Relaxed structures: C2/m Nb6C5(11-1) on F-43m InP(110)

3 cells of Nb6C5(11-1) on 4 of InP(110), with [112] along [1-1-2]; the film is strained by +3.8% and −4.7% in the plane and +0.4% along its normal. The learned potential PET-MAD placed the film on the substrate, for up to three pairs of terminations. DFT then relaxed up to 6 Å on each side of the interface, with the rest of the substrate held and the rest of the film rigid, and the same atoms of each slab alone.

The strained slab of C2/m Nb6C5(11-1) alone (45 C and 54 Nb atoms), relaxed in r2SCAN+rVV10:
99
Lattice="4.162 5.886 0 -12.4861 5.886 0 0 0 25.6" pbc="T T F"
Nb -4.942 4.209 7.244
Nb 0.608 4.209 7.244
Nb -11.193 7.151 7.17
Nb -5.644 7.151 7.17
Nb -0.095 7.151 7.17
Nb -6.329 10.095 7.244
C -0.391 2.382 7.608
C -6.647 5.333 7.594
C -1.098 5.333 7.594
C -7.327 8.268 7.608
C -1.778 8.268 7.608
C -8.034 11.219 7.594
Nb -2.146 3.473 8.29
Nb -9.082 9.359 8.29
Nb -3.533 9.359 8.29
Nb -8.313 6.449 8.426
Nb -2.763 6.449 8.426
Nb 2.786 6.449 8.426
C -3.26 1.599 9.015
C -9.438 4.55 9.015
C -3.888 4.55 9.015
C 1.661 4.55 9.015
C -10.196 7.484 9.015
C -4.647 7.485 9.015
Nb -4.953 2.696 9.732
Nb 0.596 2.696 9.732
Nb -11.172 5.661 9.713
Nb -5.622 5.661 9.713
Nb -0.073 5.661 9.713
Nb -6.34 8.582 9.732
C -0.528 0.807 10.359
C -7.464 6.692 10.359
C -1.915 6.693 10.359
Nb -8.604 4.811 11.042
Nb -3.055 4.811 11.042
Nb 2.494 4.811 11.042
Nb -2.365 1.833 11.087
Nb -9.302 7.719 11.087
Nb -3.753 7.719 11.087
C -4.079 2.953 11.747
C 1.47 2.953 11.747
C -10.285 5.904 11.742
C -4.736 5.904 11.742
C 0.814 5.904 11.742
C -5.466 8.839 11.747
Nb 0.348 1.073 12.272
Nb -6.589 6.959 12.272
Nb -1.04 6.959 12.272
Nb -5.774 4.054 12.528
Nb -0.225 4.054 12.528
Nb -7.161 9.94 12.528
C -1.328 2.167 13.066
C -7.614 5.114 13.072
C -2.065 5.114 13.072
C 3.485 5.114 13.072
C -8.265 8.053 13.066
C -2.716 8.053 13.066
Nb -3.059 3.299 13.713
Nb -9.996 9.185 13.713
Nb -4.447 9.185 13.713
Nb -9.302 6.2 13.769
Nb -3.753 6.2 13.769
Nb 1.796 6.2 13.769
C -4.884 4.317 14.446
C 0.665 4.317 14.446
C -6.272 10.203 14.446
Nb -0.479 2.425 15.049
Nb -7.416 8.312 15.049
Nb -1.866 8.312 15.049
Nb -6.735 5.335 15.099
Nb -1.186 5.335 15.099
Nb -8.123 11.221 15.099
C -2.166 3.506 15.801
C -8.457 6.461 15.831
C -2.908 6.461 15.831
C 2.641 6.461 15.831
C -9.102 9.392 15.801
C -3.553 9.392 15.801
Nb -9.621 4.55 16.34
Nb -4.071 4.55 16.34
Nb 1.478 4.55 16.34
Nb -3.194 1.648 16.747
Nb -10.13 7.534 16.747
Nb -4.581 7.534 16.747
C -5.053 2.727 17.134
C 0.497 2.727 17.134
C -6.44 8.613 17.134
C -11.222 5.648 17.239
C -5.673 5.648 17.239
C -0.124 5.648 17.239
Nb -0.466 0.933 17.627
Nb -7.403 6.819 17.627
Nb -1.853 6.819 17.627
Nb -6.745 3.769 17.662
Nb -1.196 3.769 17.662
Nb -8.133 9.655 17.662
C -2.072 2.03 18.406
C -9.008 7.916 18.406
C -3.459 7.916 18.406

The interface (45 C, 44 In, 54 Nb and 44 P atoms), relaxed in r2SCAN+rVV10:
187
Lattice="4.162 5.886 0 -12.4861 5.886 0 0 0 48" pbc="T T F"
P -6.245 4.235 7.114
P -2.083 4.235 7.114
P 2.079 4.235 7.114
P -6.245 10.121 7.114
In -8.327 5.468 7.775
In -4.165 5.468 7.775
In -0.003 5.468 7.775
In -8.327 11.354 7.775
In -2.079 2.93 9.335
In -10.403 8.816 9.335
In -6.24 8.816 9.335
In -2.079 8.816 9.335
P 0.002 1.466 9.434
P -8.322 7.352 9.434
P -4.16 7.352 9.434
P 0.002 7.352 9.434
P -6.242 4.383 11.468
P -2.08 4.383 11.468
P 2.082 4.383 11.468
In -8.322 5.865 11.528
In -4.16 5.865 11.528
In 0.002 5.865 11.528
P -6.242 10.269 11.468
In -8.322 11.752 11.528
P 0 1.472 13.574
In -6.243 2.943 13.574
In -2.081 2.943 13.574
In 2.081 2.943 13.574
P -8.324 7.357 13.574
P -4.162 7.357 13.574
P 0 7.357 13.574
In -6.243 8.829 13.574
In 0 0 15.655
P -6.243 4.415 15.655
P -2.081 4.415 15.655
P 2.081 4.415 15.655
In -8.324 5.886 15.655
In -4.162 5.886 15.655
In 0 5.886 15.655
P -6.243 10.301 15.655
P 0 1.472 17.736
In -6.243 2.943 17.736
In -2.081 2.943 17.736
In 2.081 2.943 17.736
P -8.324 7.357 17.736
P -4.162 7.357 17.736
P 0 7.357 17.736
In -6.243 8.829 17.736
In 0 0 19.817
P -6.243 4.415 19.817
P -2.081 4.415 19.817
P 2.081 4.415 19.817
In -8.324 5.886 19.817
In -4.162 5.886 19.817
In 0 5.886 19.817
P -6.243 10.301 19.817
P 0 1.472 21.898
In -6.243 2.943 21.898
In -2.081 2.943 21.898
In 2.081 2.943 21.898
P -8.324 7.357 21.898
P -4.162 7.357 21.898
P 0 7.357 21.898
In -6.243 8.829 21.898
In -8.31 5.824 23.922
In -8.378 11.654 23.873
P 2.017 4.333 23.997
P -6.185 4.436 23.981
P -2.085 4.449 24.031
In 0.005 5.917 23.969
P -6.248 10.257 23.992
In -4.138 5.98 24.059
P -0.117 1.314 25.928
P -8.298 7.244 26
P 0.036 7.506 26.021
In -10.454 8.561 25.961
In -6.248 3.068 26.133
In -6.329 8.853 26.146
In -1.96 3.023 26.181
P -4.137 7.453 26.189
In 0.084 5.5 27.488
In 3.609 5.691 27.903
P 1.858 3.878 28.135
In -8.429 5.833 28.122
P -6.488 10.382 28.212
P -6.042 4.531 28.262
In -3.708 6.03 28.32
P -1.834 4.196 28.565
C -0.775 1.214 29.632
C -2.334 7.229 29.669
C -7.807 7.258 29.684
Nb 0.129 3.098 30.295
Nb -5.507 3.053 30.369
Nb -6.144 6.042 30.418
Nb -0.627 6.062 30.444
Nb -6.815 8.964 30.37
Nb -11.598 6.082 30.487
C -3.811 1.982 30.922
C 1.122 4.951 30.936
C -4.426 4.937 30.974
C -9.917 4.957 31.049
C -10.705 7.886 30.989
C -5.202 7.89 30.978
Nb -1.907 0.941 31.327
Nb -3.343 6.848 31.42
Nb -8.83 6.869 31.45
Nb -2.809 3.831 31.723
Nb -9.746 9.743 31.771
Nb -4.175 9.737 31.81
C -0.909 2.787 32.254
C -7.189 5.745 32.299
C -1.662 5.739 32.266
C 3.91 5.756 32.274
C -7.842 8.689 32.314
C -2.279 8.667 32.315
Nb 0.742 1.724 33.006
Nb -5.49 4.6 32.985
Nb 0.03 4.594 32.965
Nb -6.17 7.578 33.017
Nb -0.608 7.59 33.02
Nb -6.887 10.482 33.004
C -3.647 3.58 33.647
C 1.894 3.601 33.655
C -5.029 9.477 33.673
Nb -2.507 5.472 34.338
Nb -1.81 2.576 34.385
Nb -8.034 5.491 34.37
Nb 3.051 5.488 34.353
Nb -8.74 8.468 34.401
Nb -3.181 8.459 34.405
C -0.102 1.451 35.043
C -6.38 4.385 35.035
C -0.838 4.384 35.022
C -1.484 7.326 35.036
C -7.773 10.275 35.036
C -7.036 7.337 35.051
Nb -4.538 3.328 35.566
Nb 1.012 3.328 35.566
Nb -5.925 9.214 35.566
Nb -10.902 6.233 35.822
Nb -5.353 6.233 35.822
Nb 0.197 6.233 35.822
C -2.829 2.235 36.346
C -9.766 8.121 36.346
C -4.216 8.121 36.346
C -9.033 5.181 36.357
C -3.483 5.181 36.357
C 2.066 5.181 36.357
Nb -1.106 1.122 37.03
Nb -8.043 7.008 37.03
Nb -2.493 7.008 37.03
Nb -7.341 4.076 37.06
Nb -1.792 4.076 37.06
Nb -8.729 9.962 37.06
C -11.766 5.971 37.737
C -6.217 5.971 37.737
C -0.668 5.971 37.737
Nb -3.69 1.978 38.357
Nb -9.925 4.941 38.374
Nb -4.375 4.941 38.374
Nb 1.174 4.941 38.374
Nb -10.627 7.864 38.357
Nb -5.077 7.864 38.357
C -2.636 3.822 39.091
C -8.926 6.785 39.1
C -3.377 6.785 39.1
C 2.173 6.785 39.1
C -9.573 9.708 39.091
C -4.023 9.708 39.091
Nb -7.048 5.725 39.64
Nb -1.498 5.725 39.64
Nb -8.435 11.611 39.64
Nb -0.881 2.761 39.74
Nb -7.818 8.647 39.74
Nb -2.269 8.647 39.74
C 0.834 1.653 40.473
C -5.411 4.575 40.456
C 0.139 4.575 40.456
C -6.103 7.539 40.473
C -0.553 7.539 40.473
C -6.798 10.461 40.456
Nb -3.708 3.473 40.858
Nb 1.841 3.473 40.858
Nb -9.948 6.421 40.906
Nb -4.399 6.422 40.906
Nb 1.151 6.421 40.906
Nb -5.096 9.359 40.858

The strained slab of C2/m Nb6C5(11-1) alone (45 C and 54 Nb atoms), relaxed in r2SCAN+rVV10:
99
Lattice="4.162 5.886 0 -12.4861 5.886 0 0 0 25.6" pbc="T T F"
C -0.747 1.312 7.198
C -7.684 7.198 7.198
C -2.134 7.198 7.198
Nb -5.448 3.04 7.936
Nb 0.101 3.04 7.936
Nb -6.835 8.926 7.936
Nb -11.673 6.066 7.983
Nb -6.124 6.066 7.983
Nb -0.574 6.066 7.983
C -9.922 4.918 8.338
C -4.373 4.918 8.338
C 1.177 4.918 8.338
C -3.781 1.983 8.499
C -10.717 7.869 8.499
C -5.168 7.869 8.499
Nb -1.893 0.927 8.844
Nb -8.83 6.813 8.844
Nb -3.281 6.814 8.844
Nb -2.778 3.84 9.255
Nb -9.714 9.726 9.255
Nb -4.165 9.726 9.255
C -0.881 2.785 9.805
C -7.187 5.74 9.782
C -1.638 5.74 9.782
C 3.912 5.74 9.782
C -7.818 8.671 9.805
C -2.268 8.671 9.805
Nb 0.809 1.697 10.531
Nb -5.463 4.614 10.508
Nb 0.086 4.614 10.508
Nb -6.128 7.584 10.531
Nb -0.578 7.584 10.531
Nb -6.851 10.5 10.508
C -3.618 3.59 11.154
C 1.932 3.59 11.154
C -5.005 9.476 11.154
Nb -8.026 5.479 11.841
Nb -2.477 5.479 11.841
Nb 3.073 5.479 11.841
Nb -1.777 2.573 11.901
Nb -8.713 8.459 11.901
Nb -3.164 8.459 11.901
C -6.364 4.382 12.528
C -0.814 4.382 12.528
C -7.751 10.268 12.528
C -0.078 1.446 12.55
C -7.015 7.332 12.55
C -1.466 7.332 12.55
Nb -4.514 3.328 13.067
Nb 1.036 3.328 13.067
Nb -5.901 9.214 13.067
Nb -10.878 6.232 13.323
Nb -5.329 6.232 13.323
Nb 0.221 6.232 13.323
C -2.805 2.235 13.846
C -9.742 8.121 13.846
C -4.192 8.121 13.846
C -9.009 5.181 13.857
C -3.459 5.181 13.857
C 2.09 5.181 13.857
Nb -1.082 1.121 14.531
Nb -8.018 7.007 14.531
Nb -2.469 7.007 14.531
Nb -7.317 4.076 14.561
Nb -1.768 4.076 14.561
Nb -8.704 9.962 14.561
C -11.742 5.97 15.237
C -6.193 5.97 15.237
C -0.643 5.97 15.237
Nb -3.666 1.977 15.858
Nb -9.901 4.94 15.875
Nb -4.351 4.94 15.875
Nb 1.198 4.94 15.875
Nb -10.603 7.864 15.858
Nb -5.053 7.864 15.858
C -2.612 3.822 16.592
C -8.902 6.785 16.601
C -3.353 6.785 16.601
C 2.197 6.785 16.601
C -9.549 9.708 16.592
C -3.999 9.708 16.592
Nb -7.024 5.724 17.141
Nb -1.474 5.724 17.141
Nb -8.411 11.61 17.141
Nb -0.857 2.76 17.241
Nb -7.794 8.646 17.241
Nb -2.245 8.646 17.241
C 0.858 1.653 17.973
C -5.387 4.575 17.957
C 0.163 4.575 17.957
C -6.079 7.539 17.973
C -0.529 7.539 17.973
C -6.774 10.461 17.957
Nb -3.684 3.473 18.359
Nb 1.865 3.473 18.359
Nb -9.924 6.421 18.407
Nb -4.375 6.421 18.407
Nb 1.175 6.421 18.407
Nb -5.072 9.359 18.359
